Relaxed surfaces of NbTi2O6 (P42/mnm)

Miller indices refer to the conventional cell with roughly a = 4.7 Å, c = 9.0 Å. A slab's termination, or an adsorbate's site, needn't be the most stable one. Unless it was free, the lattice is the bulk crystal's, which may come from another functional.

A (110) slab (8 Nb, 48 O and 16 Ti atoms, net moment 8 μB), relaxed in r2SCAN:
72
Lattice="6.6107 0 0 0 9.0021 0 0 0 27.2947" pbc="T T F"
O 0 2.986 7.327
O 0 6.016 7.327
O 0 0 7.36
Ti 0 1.47 8.424
Nb 0 4.501 8.412
Ti 0 7.532 8.424
O 2.034 1.512 8.474
O 4.576 1.512 8.474
O 2.034 7.49 8.474
O 4.576 7.49 8.474
O 2.05 4.501 8.57
O 4.561 4.501 8.57
Nb 3.305 0 8.906
Ti 3.305 2.975 8.882
Ti 3.305 6.027 8.882
O 0 0 9.895
O 0 2.982 9.903
O 0 6.02 9.903
O 3.305 0 10.725
O 3.305 2.935 10.708
O 3.305 6.067 10.708
Nb 0 0 11.826
Ti 0 3.007 11.777
Ti 0 5.995 11.777
O 1.319 4.501 11.925
O 5.292 4.501 11.925
O 1.328 1.496 11.953
O 5.282 1.496 11.953
O 1.328 7.506 11.953
O 5.282 7.506 11.953
Nb 3.305 4.501 12.088
Ti 3.305 1.555 12.187
Ti 3.305 7.447 12.187
O 3.305 0 13.328
O 3.305 2.985 13.414
O 3.305 6.017 13.414
O 0 2.985 13.881
O 0 6.017 13.881
O 0 0 13.966
Ti 0 1.555 15.108
Ti 0 7.447 15.108
Nb 0 4.501 15.207
O 1.977 1.496 15.342
O 4.634 1.496 15.342
O 1.977 7.506 15.342
O 4.634 7.506 15.342
O 1.987 4.501 15.37
O 4.624 4.501 15.37
Nb 3.305 0 15.468
Ti 3.305 3.007 15.518
Ti 3.305 5.995 15.518
O 0 0 16.569
O 0 2.935 16.587
O 0 6.067 16.587
O 3.305 0 17.4
O 3.305 2.982 17.392
O 3.305 6.02 17.392
Nb 0 0 18.389
Ti 0 2.975 18.412
Ti 0 6.027 18.412
O 1.255 4.501 18.724
O 5.355 4.501 18.724
O 1.271 1.512 18.821
O 5.34 1.512 18.821
O 1.271 7.49 18.821
O 5.34 7.49 18.821
Ti 3.305 1.47 18.871
Nb 3.305 4.501 18.883
Ti 3.305 7.532 18.871
O 3.305 0 19.935
O 3.305 2.986 19.967
O 3.305 6.016 19.967

A (110) slab with O2 beyond the crystal's formula (6 Nb, 38 O and 12 Ti atoms, net moment 1.7 μB), relaxed in r2SCAN:
56
Lattice="6.6107 0 0 0 9.0021 0 0 0 25.4373" pbc="T T F"
O 0 0 7.162
O 3.305 0 8.242
O 3.305 2.985 8.198
O 3.305 6.017 8.198
Nb 0 0 8.849
Ti 3.305 1.484 9.3
O 1.265 1.571 9.26
O 5.345 1.571 9.26
O 1.236 4.501 9.303
Nb 3.305 4.501 9.295
O 5.375 4.501 9.303
O 1.265 7.431 9.26
O 5.345 7.431 9.26
Ti 3.305 7.518 9.3
Ti 0 2.976 9.601
Ti 0 6.026 9.601
O 3.305 0 10.733
O 3.305 3.013 10.752
O 3.305 5.989 10.752
O 0 2.944 11.39
O 0 6.058 11.39
O 0 0 11.461
Nb 3.305 0 12.719
Ti 0 1.365 12.719
O 1.985 1.525 12.719
O 4.626 1.525 12.719
Ti 3.305 2.989 12.719
Nb 0 4.501 12.719
O 1.974 4.501 12.719
O 4.636 4.501 12.719
Ti 3.305 6.013 12.719
O 1.985 7.477 12.719
O 4.626 7.477 12.719
Ti 0 7.637 12.719
O 0 0 13.976
O 0 2.944 14.047
O 0 6.058 14.047
O 3.305 0 14.704
O 3.305 3.013 14.685
O 3.305 5.989 14.685
Ti 0 2.976 15.837
Ti 0 6.026 15.837
Ti 3.305 1.484 16.138
O 1.236 4.501 16.134
Nb 3.305 4.501 16.143
O 5.375 4.501 16.134
Ti 3.305 7.518 16.138
O 1.265 1.571 16.178
O 5.345 1.571 16.178
O 1.265 7.431 16.178
O 5.345 7.431 16.178
Nb 0 0 16.588
O 3.305 0 17.196
O 3.305 2.985 17.24
O 3.305 6.017 17.24
O 0 0 18.275

A (110) slab with Ti4O10 beyond the crystal's formula (6 Nb, 46 O and 16 Ti atoms, net moment 1.7 μB), relaxed in r2SCAN:
68
Lattice="6.6107 0 0 0 9.0021 0 0 0 27.2947" pbc="T T F"
O 6.576 5.944 7.314
O 0.056 0.073 7.407
O 6.583 2.898 7.429
O 2.342 1.748 8.334
Nb 6.455 4.507 8.407
Ti 6.521 7.58 8.417
Ti 0.551 1.465 8.472
O 4.488 4.43 8.521
O 4.67 7.3 8.529
O 1.845 7.307 8.61
O 1.951 4.597 8.662
Ti 3.223 6.294 8.914
Ti 3.097 3.262 8.984
O 0.069 0.051 9.896
O 0.085 2.882 9.929
O 6.52 5.877 9.955
O 3.3 0.024 10.847
O 3.289 3.01 10.763
O 3.308 6.034 10.766
Nb 6.61 0 11.827
Ti 0.007 2.982 11.779
Ti 6.6 5.981 11.769
O 1.293 7.475 11.947
O 5.309 7.5 11.949
Ti 3.305 1.402 12.04
O 1.316 1.505 11.999
O 5.297 1.508 11.966
O 1.31 4.496 11.968
O 5.296 4.47 11.968
Ti 3.295 7.602 11.965
Nb 3.307 4.528 12.268
O 3.303 0.001 13.342
O 3.314 3.004 13.358
O 3.308 6.042 13.355
O 6.608 2.96 13.939
O 6.602 5.998 13.937
O 0.003 9.001 13.953
Nb 6.609 4.474 15.027
Ti 0.011 1.4 15.33
O 2.012 1.527 15.348
O 4.607 1.502 15.346
O 1.996 4.506 15.327
O 4.62 4.532 15.327
O 1.99 7.497 15.295
O 4.619 7.494 15.329
Ti 0 7.6 15.255
Nb 3.306 0 15.468
Ti 3.316 3.021 15.526
Ti 3.298 6.02 15.516
O 0.006 8.979 16.448
O 6.608 2.968 16.528
O 0.017 5.992 16.532
O 3.396 3.125 17.34
O 3.22 6.12 17.366
O 3.236 8.951 17.399
Ti 0.209 5.74 18.31
Ti 0.082 2.708 18.38
O 1.354 4.405 18.633
O 1.461 1.695 18.685
O 5.246 1.702 18.766
O 5.428 4.572 18.773
Ti 2.755 7.538 18.823
Ti 3.395 1.422 18.878
Nb 3.461 4.495 18.887
O 0.963 7.254 18.961
O 3.333 6.105 19.866
O 3.25 8.929 19.888
O 3.34 3.058 19.98
